Relaxed surfaces of Hf6O (R-3)

Miller indices refer to the conventional cell with roughly a = 5.6 Å, c = 15.3 Å. A slab's termination, or an adsorbate's site, needn't be the most stable one. Unless it was free, the lattice is the bulk crystal's, which may come from another functional.

A (0001) slab (24 Hf and 4 O atoms), relaxed in RPBE:
28
Lattice="5.6133 0 0 0 9.7225 0 0 0 25.3352" pbc="T T F"
O 5.608 0.007 7.843
Hf 4.677 1.61 8.821
Hf 4.67 8.124 8.807
Hf 1.807 0.011 8.851
Hf 1.897 3.27 8.939
Hf 4.707 4.856 8.91
Hf 1.888 6.441 8.926
Hf 0.915 1.633 11.311
Hf 3.757 3.252 11.322
Hf 0.93 4.848 11.331
Hf 3.75 6.486 11.293
Hf 0.946 8.103 11.275
Hf 3.754 9.714 11.282
O 2.806 8.103 12.648
O 0.001 3.24 12.687
Hf 4.67 4.857 14.043
Hf 1.876 6.495 14.004
Hf 4.663 8.091 14.013
Hf 1.892 9.71 14.024
Hf 4.666 1.629 14.053
Hf 1.86 3.239 14.06
Hf 0.918 4.902 16.409
Hf 3.713 6.486 16.425
Hf 0.91 8.073 16.396
Hf 3.743 0.011 16.515
Hf 1 1.609 16.484
Hf 3.75 3.218 16.528
O 2.812 1.613 17.492

A (0001) slab with H added as an adsorbate (1 H, 48 Hf and 8 O atoms), relaxed in RPBE with the first 30 atoms held:
57
Lattice="5.6133 9.7225 0 -5.6133 9.7225 0 0 0 25.3352" pbc="T T F"
O -0.005 9.73 6.593
O 5.608 9.73 6.593
Hf -0.944 8.124 7.557
Hf 4.67 8.124 7.557
Hf -3.806 9.733 7.601
Hf 1.807 9.733 7.601
Hf -0.936 11.332 7.571
Hf 4.677 11.332 7.571
Hf -0.907 4.856 7.66
Hf 1.888 6.441 7.676
Hf -3.717 12.993 7.689
Hf 1.897 12.993 7.689
Hf -0.907 14.579 7.66
Hf 1.888 16.164 7.676
Hf -1.863 6.486 10.043
Hf -4.667 8.103 10.025
Hf 0.946 8.103 10.025
Hf -1.859 9.714 10.032
Hf 3.754 9.714 10.032
Hf -1.863 16.209 10.043
Hf 0.915 1.633 10.061
Hf -1.857 3.252 10.072
Hf 0.93 4.848 10.081
Hf 0.915 11.355 10.061
Hf -1.857 12.975 10.072
Hf 0.93 14.571 10.081
O 0.001 3.24 11.437
O -2.808 8.103 11.398
O 2.806 8.103 11.398
O 0.001 12.962 11.437
Hf -3.74 6.495 12.747
Hf 1.862 3.231 12.802
Hf -0.933 4.857 12.804
Hf 1.877 6.499 12.775
Hf -0.952 8.088 12.773
Hf 4.669 8.096 12.755
Hf -3.726 9.711 12.773
Hf 1.896 9.715 12.768
Hf 4.663 11.345 12.794
Hf -0.949 11.356 12.8
Hf 1.858 12.963 12.809
Hf -0.939 14.578 12.788
Hf 0.918 17.784 15.147
Hf 0.921 4.895 15.174
Hf -1.909 6.485 15.183
Hf 0.895 8.086 15.159
Hf 0.995 11.32 15.235
Hf -4.622 11.351 15.23
Hf 0.926 14.633 15.163
Hf -1.864 16.214 15.17
Hf 3.732 9.718 15.258
Hf -1.885 9.754 15.256
Hf 3.745 12.918 15.268
Hf -1.871 12.953 15.274
H -0.013 6.489 16.201
O -2.807 11.345 16.241
O 2.809 11.329 16.241

A (0001) slab with H added as an adsorbate (1 H, 48 Hf and 8 O atoms), relaxed in RPBE with the first 30 atoms held:
57
Lattice="5.6133 9.7225 0 -5.6133 9.7225 0 0 0 25.3352" pbc="T T F"
O -0.005 9.73 6.593
O 5.608 9.73 6.593
Hf -0.944 8.124 7.557
Hf 4.67 8.124 7.557
Hf -3.806 9.733 7.601
Hf 1.807 9.733 7.601
Hf -0.936 11.332 7.571
Hf 4.677 11.332 7.571
Hf -0.907 4.856 7.66
Hf 1.888 6.441 7.676
Hf -3.717 12.993 7.689
Hf 1.897 12.993 7.689
Hf -0.907 14.579 7.66
Hf 1.888 16.164 7.676
Hf -1.863 6.486 10.043
Hf -4.667 8.103 10.025
Hf 0.946 8.103 10.025
Hf -1.859 9.714 10.032
Hf 3.754 9.714 10.032
Hf -1.863 16.209 10.043
Hf 0.915 1.633 10.061
Hf -1.857 3.252 10.072
Hf 0.93 4.848 10.081
Hf 0.915 11.355 10.061
Hf -1.857 12.975 10.072
Hf 0.93 14.571 10.081
O 0.001 3.24 11.437
O -2.808 8.103 11.398
O 2.806 8.103 11.398
O 0.001 12.962 11.437
Hf -3.743 6.493 12.727
Hf 1.863 6.495 12.745
Hf 1.861 3.238 12.814
Hf -0.94 4.854 12.794
Hf -0.952 8.1 12.762
Hf 4.66 8.089 12.772
Hf -3.718 9.714 12.776
Hf 1.894 9.709 12.78
Hf 4.67 11.346 12.802
Hf -0.946 11.355 12.803
Hf 1.866 12.958 12.809
Hf -0.945 14.58 12.791
Hf 0.919 4.906 15.165
Hf -1.945 6.494 15.18
Hf 3.678 6.48 15.167
Hf 0.912 8.07 15.15
Hf -4.615 11.328 15.238
Hf 0.996 11.341 15.235
Hf 0.937 14.647 15.175
Hf 0.947 17.762 15.163
Hf 3.746 9.731 15.276
Hf -1.861 9.752 15.266
Hf 3.76 12.929 15.278
Hf -1.859 12.95 15.286
O -2.799 11.343 16.244
O 2.815 11.332 16.242
H 1.836 16.204 16.282

A (0001) slab with N added as an adsorbate (48 Hf, 1 N and 8 O atoms), relaxed in RPBE with the first 30 atoms held:
57
Lattice="5.6133 9.7225 0 -5.6133 9.7225 0 0 0 25.3352" pbc="T T F"
O -0.005 9.73 6.593
O 5.608 9.73 6.593
Hf -0.944 8.124 7.557
Hf 4.67 8.124 7.557
Hf -3.806 9.733 7.601
Hf 1.807 9.733 7.601
Hf -0.936 11.332 7.571
Hf 4.677 11.332 7.571
Hf -0.907 4.856 7.66
Hf 1.888 6.441 7.676
Hf -3.717 12.993 7.689
Hf 1.897 12.993 7.689
Hf -0.907 14.579 7.66
Hf 1.888 16.164 7.676
Hf -1.863 6.486 10.043
Hf -4.667 8.103 10.025
Hf 0.946 8.103 10.025
Hf -1.859 9.714 10.032
Hf 3.754 9.714 10.032
Hf -1.863 16.209 10.043
Hf 0.915 1.633 10.061
Hf -1.857 3.252 10.072
Hf 0.93 4.848 10.081
Hf 0.915 11.355 10.061
Hf -1.857 12.975 10.072
Hf 0.93 14.571 10.081
O 0.001 3.24 11.437
O -2.808 8.103 11.398
O 2.806 8.103 11.398
O 0.001 12.962 11.437
Hf 4.67 8.101 12.748
Hf -0.943 4.857 12.799
Hf -3.736 6.499 12.767
Hf 1.891 6.497 12.771
Hf -0.95 8.097 12.77
Hf -3.724 9.717 12.761
Hf 1.905 9.724 12.774
Hf -0.951 11.358 12.794
Hf 4.662 11.351 12.791
Hf -3.745 12.946 12.805
Hf 1.857 12.955 12.799
Hf -0.938 14.578 12.78
Hf 0.905 17.813 15.143
Hf -1.897 9.767 15.233
Hf -4.63 11.344 15.225
Hf 0.989 11.329 15.235
Hf 3.727 12.91 15.247
Hf 0.911 14.61 15.163
Hf -1.838 16.214 15.16
Hf 0.895 4.909 15.268
Hf -1.861 6.492 15.308
Hf 0.896 8.055 15.252
Hf 3.744 9.722 15.261
Hf -1.861 12.953 15.276
N -0.01 6.485 16.205
O -2.811 11.345 16.236
O 2.806 11.331 16.24

A (0001) slab with N added as an adsorbate (48 Hf, 1 N and 8 O atoms), relaxed in RPBE with the first 30 atoms held:
57
Lattice="5.6133 9.7225 0 -5.6133 9.7225 0 0 0 25.3352" pbc="T T F"
O -0.005 9.73 6.593
O 5.608 9.73 6.593
Hf -0.944 8.124 7.557
Hf 4.67 8.124 7.557
Hf -3.806 9.733 7.601
Hf 1.807 9.733 7.601
Hf -0.936 11.332 7.571
Hf 4.677 11.332 7.571
Hf -0.907 4.856 7.66
Hf 1.888 6.441 7.676
Hf -3.717 12.993 7.689
Hf 1.897 12.993 7.689
Hf -0.907 14.579 7.66
Hf 1.888 16.164 7.676
Hf -1.863 6.486 10.043
Hf -4.667 8.103 10.025
Hf 0.946 8.103 10.025
Hf -1.859 9.714 10.032
Hf 3.754 9.714 10.032
Hf -1.863 16.209 10.043
Hf 0.915 1.633 10.061
Hf -1.857 3.252 10.072
Hf 0.93 4.848 10.081
Hf 0.915 11.355 10.061
Hf -1.857 12.975 10.072
Hf 0.93 14.571 10.081
O 0.001 3.24 11.437
O -2.808 8.103 11.398
O 2.806 8.103 11.398
O 0.001 12.962 11.437
Hf 1.859 16.22 12.723
Hf -0.943 1.648 12.8
Hf -0.941 4.863 12.782
Hf 1.893 6.521 12.806
Hf -0.957 8.097 12.758
Hf 4.674 8.112 12.756
Hf -3.715 9.719 12.758
Hf 1.909 9.738 12.756
Hf -0.938 11.341 12.794
Hf -3.741 12.955 12.792
Hf 1.863 12.965 12.801
Hf -0.926 14.581 12.786
Hf -1.962 6.492 15.135
Hf -4.653 8.088 15.137
Hf 0.86 4.768 15.219
Hf 0.866 8.213 15.203
Hf 3.767 9.779 15.229
Hf -4.613 11.334 15.237
Hf 0.995 11.344 15.242
Hf -1.83 12.912 15.238
Hf 0.96 14.631 15.161
Hf -1.881 9.744 15.292
Hf 3.732 12.951 15.296
Hf -1.735 16.213 15.268
N 1.871 6.488 15.652
O 2.818 11.342 16.247
O -2.793 11.351 16.246

A (0001) slab with N added as an adsorbate (24 Hf, 1 N and 4 O atoms), relaxed in RPBE with the first 21 atoms held:
29
Lattice="5.6133 0 0 0 9.7225 0 0 0 25.3352" pbc="T T F"
O 5.608 0.007 6.593
Hf 1.807 0.011 7.601
Hf 4.677 1.61 7.571
Hf 4.67 8.124 7.557
Hf 1.897 3.27 7.689
Hf 4.707 4.856 7.66
Hf 1.888 6.441 7.676
Hf 3.75 6.486 10.043
Hf 0.946 8.103 10.025
Hf 3.754 9.714 10.032
Hf 0.915 1.633 10.061
Hf 3.757 3.252 10.072
Hf 0.93 4.848 10.081
O 0.001 3.24 11.437
O 2.806 8.103 11.398
Hf 4.666 1.629 12.803
Hf 1.86 3.239 12.81
Hf 4.67 4.857 12.793
Hf 1.876 6.495 12.754
Hf 4.663 8.091 12.763
Hf 1.892 9.71 12.774
Hf 3.725 0.033 15.235
Hf 0.982 1.61 15.237
Hf 0.896 8.063 15.25
Hf 3.729 3.195 15.253
Hf 0.896 4.907 15.269
Hf 3.781 6.489 15.273
O 2.805 1.612 16.246
N 5.607 6.488 16.205

A (0001) slab with N added as an adsorbate (24 Hf, 1 N and 4 O atoms), relaxed in RPBE with the first 21 atoms held:
29
Lattice="5.6133 0 0 0 9.7225 0 0 0 25.3352" pbc="T T F"
O 5.608 0.007 6.593
Hf 1.807 0.011 7.601
Hf 4.677 1.61 7.571
Hf 4.67 8.124 7.557
Hf 1.897 3.27 7.689
Hf 4.707 4.856 7.66
Hf 1.888 6.441 7.676
Hf 3.75 6.486 10.043
Hf 0.946 8.103 10.025
Hf 3.754 9.714 10.032
Hf 0.915 1.633 10.061
Hf 3.757 3.252 10.072
Hf 0.93 4.848 10.081
O 0.001 3.24 11.437
O 2.806 8.103 11.398
Hf 4.666 1.629 12.803
Hf 1.86 3.239 12.81
Hf 4.67 4.857 12.793
Hf 1.876 6.495 12.754
Hf 4.663 8.091 12.763
Hf 1.892 9.71 12.774
Hf 0.914 4.843 15.128
Hf 0.958 1.683 15.22
Hf 1.012 8.068 15.197
Hf 3.681 0.099 15.33
Hf 3.708 3.241 15.333
Hf 3.645 6.376 15.289
N 4.686 8.07 15.743
O 2.732 1.688 16.309

A (0001) slab (24 Hf and 4 O atoms), relaxed in r2SCAN:
28
Lattice="5.5516 0 0 0 9.6157 0 0 0 25.1871" pbc="T T F"
O 5.548 0.009 7.834
Hf 1.788 0.011 8.823
Hf 4.626 1.592 8.787
Hf 4.617 8.039 8.775
Hf 1.871 3.234 8.91
Hf 4.66 4.804 8.88
Hf 1.864 6.372 8.897
Hf 3.708 6.42 11.238
Hf 0.941 8.014 11.223
Hf 3.711 9.604 11.231
Hf 0.904 1.62 11.259
Hf 3.719 3.217 11.267
Hf 0.918 4.791 11.28
O 0 3.206 12.613
O 2.776 8.012 12.574
Hf 4.619 4.798 13.949
Hf 1.858 6.427 13.907
Hf 4.608 8.001 13.92
Hf 1.872 9.598 13.928
Hf 4.616 1.614 13.956
Hf 1.835 3.204 13.964
Hf 0.911 4.846 16.29
Hf 3.668 6.414 16.307
Hf 0.905 7.984 16.277
Hf 3.701 0.01 16.4
Hf 0.987 1.592 16.364
Hf 3.71 3.18 16.412
O 2.779 1.594 17.353

A (0001) slab with F added as an adsorbate (1 F, 48 Hf and 8 O atoms), relaxed in r2SCAN with the first 30 atoms held:
57
Lattice="5.5516 9.6157 0 -5.5516 9.6157 0 0 0 25.1871" pbc="T T F"
O -0.004 0.009 6.584
O -0.004 9.624 6.584
Hf -0.934 8.039 7.525
Hf 4.617 8.039 7.525
Hf -0.926 11.208 7.537
Hf 4.626 11.208 7.537
Hf -0.892 4.804 7.63
Hf 1.864 6.372 7.647
Hf -3.763 9.626 7.573
Hf 1.788 9.626 7.573
Hf -0.892 14.42 7.63
Hf 1.864 15.988 7.647
Hf -3.68 12.85 7.66
Hf 1.871 12.85 7.66
Hf 0.904 1.62 10.009
Hf -1.832 3.217 10.017
Hf 0.918 4.791 10.03
Hf -1.843 6.42 9.988
Hf -4.611 8.014 9.973
Hf 0.941 8.014 9.973
Hf -1.84 9.604 9.981
Hf 3.711 9.604 9.981
Hf 0.904 11.236 10.009
Hf -1.832 12.833 10.017
Hf 0.918 14.407 10.03
Hf -1.843 16.036 9.988
O -2.775 8.012 11.324
O 2.776 8.012 11.324
O 0 3.206 11.363
O 0 12.822 11.363
Hf -3.705 6.426 12.647
Hf 1.842 3.192 12.703
Hf -0.914 4.803 12.721
Hf 1.852 6.44 12.691
Hf -0.947 7.989 12.69
Hf 4.615 8.013 12.657
Hf -3.684 9.6 12.675
Hf 1.875 9.61 12.669
Hf -0.933 11.237 12.7
Hf 4.615 11.223 12.697
Hf 1.832 12.819 12.708
Hf -0.929 14.409 12.689
Hf 0.898 8.03 15.045
Hf 0.924 14.466 15.042
Hf -1.821 16.035 15.035
Hf 0.923 17.594 15.025
Hf 0.924 4.811 15.058
Hf -1.926 6.416 15.07
Hf 3.677 9.602 15.142
Hf -1.864 9.666 15.119
Hf -4.574 11.232 15.11
Hf 0.98 11.198 15.118
Hf 3.698 12.761 15.132
Hf -1.856 12.818 15.159
O -2.779 11.22 16.099
O 2.778 11.204 16.1
F 0.01 6.416 16.257

A (0001) slab with F added as an adsorbate (1 F, 48 Hf and 8 O atoms), relaxed in r2SCAN with the first 30 atoms held:
57
Lattice="5.5516 9.6157 0 -5.5516 9.6157 0 0 0 25.1871" pbc="T T F"
O -0.004 0.009 6.584
O -0.004 9.624 6.584
Hf -0.934 8.039 7.525
Hf 4.617 8.039 7.525
Hf -0.926 11.208 7.537
Hf 4.626 11.208 7.537
Hf -0.892 4.804 7.63
Hf 1.864 6.372 7.647
Hf -3.763 9.626 7.573
Hf 1.788 9.626 7.573
Hf -0.892 14.42 7.63
Hf 1.864 15.988 7.647
Hf -3.68 12.85 7.66
Hf 1.871 12.85 7.66
Hf 0.904 1.62 10.009
Hf -1.832 3.217 10.017
Hf 0.918 4.791 10.03
Hf -1.843 6.42 9.988
Hf -4.611 8.014 9.973
Hf 0.941 8.014 9.973
Hf -1.84 9.604 9.981
Hf 3.711 9.604 9.981
Hf 0.904 11.236 10.009
Hf -1.832 12.833 10.017
Hf 0.918 14.407 10.03
Hf -1.843 16.036 9.988
O -2.775 8.012 11.324
O 2.776 8.012 11.324
O 0 3.206 11.363
O 0 12.822 11.363
Hf 1.827 3.208 12.739
Hf -0.927 4.794 12.717
Hf -3.699 6.433 12.65
Hf 1.853 6.427 12.653
Hf -0.943 8.01 12.661
Hf 4.608 7.995 12.662
Hf -3.68 9.598 12.669
Hf 1.867 9.593 12.681
Hf -0.935 11.229 12.701
Hf 4.615 11.231 12.718
Hf 1.835 12.818 12.707
Hf -0.923 14.416 12.694
Hf 3.655 6.407 15.047
Hf -1.896 6.451 15.041
Hf 0.891 7.966 15.035
Hf 0.937 14.455 15.036
Hf 0.901 17.618 15.025
Hf 0.909 4.871 15.087
Hf -1.864 9.631 15.144
Hf 3.683 9.595 15.135
Hf -4.551 11.19 15.133
Hf 0.989 11.215 15.117
Hf -1.807 12.797 15.151
Hf 3.688 12.781 15.171
O -2.757 11.239 16.111
O 2.794 11.186 16.111
F 0.059 3.21 16.319

A (0001) slab with S added as an adsorbate (48 Hf, 8 O and 1 S atoms), relaxed in RPBE with the first 30 atoms held:
57
Lattice="5.6133 9.7225 0 -5.6133 9.7225 0 0 0 25.3352" pbc="T T F"
O -0.005 9.73 6.593
O 5.608 9.73 6.593
Hf -0.944 8.124 7.557
Hf 4.67 8.124 7.557
Hf -3.806 9.733 7.601
Hf 1.807 9.733 7.601
Hf -0.936 11.332 7.571
Hf 4.677 11.332 7.571
Hf -0.907 4.856 7.66
Hf 1.888 6.441 7.676
Hf -3.717 12.993 7.689
Hf 1.897 12.993 7.689
Hf -0.907 14.579 7.66
Hf 1.888 16.164 7.676
Hf -1.863 6.486 10.043
Hf -4.667 8.103 10.025
Hf 0.946 8.103 10.025
Hf -1.859 9.714 10.032
Hf 3.754 9.714 10.032
Hf -1.863 16.209 10.043
Hf 0.915 1.633 10.061
Hf -1.857 3.252 10.072
Hf 0.93 4.848 10.081
Hf 0.915 11.355 10.061
Hf -1.857 12.975 10.072
Hf 0.93 14.571 10.081
O 0.001 3.24 11.437
O -2.808 8.103 11.398
O 2.806 8.103 11.398
O 0.001 12.962 11.437
Hf 1.862 16.217 12.745
Hf -0.923 4.866 12.811
Hf 1.868 6.505 12.783
Hf -0.95 8.075 12.781
Hf 4.661 8.103 12.752
Hf -3.727 9.705 12.771
Hf 1.903 9.733 12.759
Hf -0.94 11.352 12.793
Hf 4.67 11.35 12.793
Hf -3.74 12.937 12.793
Hf 1.857 12.973 12.805
Hf -0.953 14.57 12.781
Hf 0.899 17.784 15.149
Hf 0.947 4.826 15.197
Hf -1.955 6.49 15.215
Hf 0.933 8.146 15.179
Hf -1.883 9.753 15.228
Hf -4.616 11.34 15.231
Hf 1.001 11.337 15.235
Hf 3.744 12.92 15.242
Hf 0.899 14.637 15.167
Hf -1.852 16.214 15.163
Hf 3.733 9.73 15.261
Hf -1.866 12.941 15.277
O -2.797 11.324 16.239
O 2.819 11.349 16.238
S 0.018 6.487 16.878

A (0001) slab with S added as an adsorbate (48 Hf, 8 O and 1 S atoms), relaxed in RPBE with the first 30 atoms held:
57
Lattice="5.6133 9.7225 0 -5.6133 9.7225 0 0 0 25.3352" pbc="T T F"
O -0.005 9.73 6.593
O 5.608 9.73 6.593
Hf -0.944 8.124 7.557
Hf 4.67 8.124 7.557
Hf -3.806 9.733 7.601
Hf 1.807 9.733 7.601
Hf -0.936 11.332 7.571
Hf 4.677 11.332 7.571
Hf -0.907 4.856 7.66
Hf 1.888 6.441 7.676
Hf -3.717 12.993 7.689
Hf 1.897 12.993 7.689
Hf -0.907 14.579 7.66
Hf 1.888 16.164 7.676
Hf -1.863 6.486 10.043
Hf -4.667 8.103 10.025
Hf 0.946 8.103 10.025
Hf -1.859 9.714 10.032
Hf 3.754 9.714 10.032
Hf -1.863 16.209 10.043
Hf 0.915 1.633 10.061
Hf -1.857 3.252 10.072
Hf 0.93 4.848 10.081
Hf 0.915 11.355 10.061
Hf -1.857 12.975 10.072
Hf 0.93 14.571 10.081
O 0.001 3.24 11.437
O -2.808 8.103 11.398
O 2.806 8.103 11.398
O 0.001 12.962 11.437
Hf 1.865 6.493 12.729
Hf 1.863 3.237 12.806
Hf -0.934 4.859 12.79
Hf -3.734 6.496 12.792
Hf -0.944 8.091 12.753
Hf 4.659 8.096 12.764
Hf -3.721 9.708 12.773
Hf 1.887 9.708 12.771
Hf 4.666 11.346 12.791
Hf -0.947 11.362 12.792
Hf 1.867 12.963 12.809
Hf -0.945 14.583 12.791
Hf 3.667 6.488 15.147
Hf 0.924 8.064 15.142
Hf -1.835 3.198 15.246
Hf 0.938 4.908 15.16
Hf -1.846 9.755 15.221
Hf -4.622 11.318 15.226
Hf 0.992 11.34 15.223
Hf 0.899 14.612 15.236
Hf 0.885 17.796 15.226
Hf -1.863 6.485 15.254
Hf 3.741 9.745 15.269
Hf -1.869 12.934 15.282
O -2.803 11.32 16.234
O 2.808 11.35 16.236
S -3.727 6.482 17.008
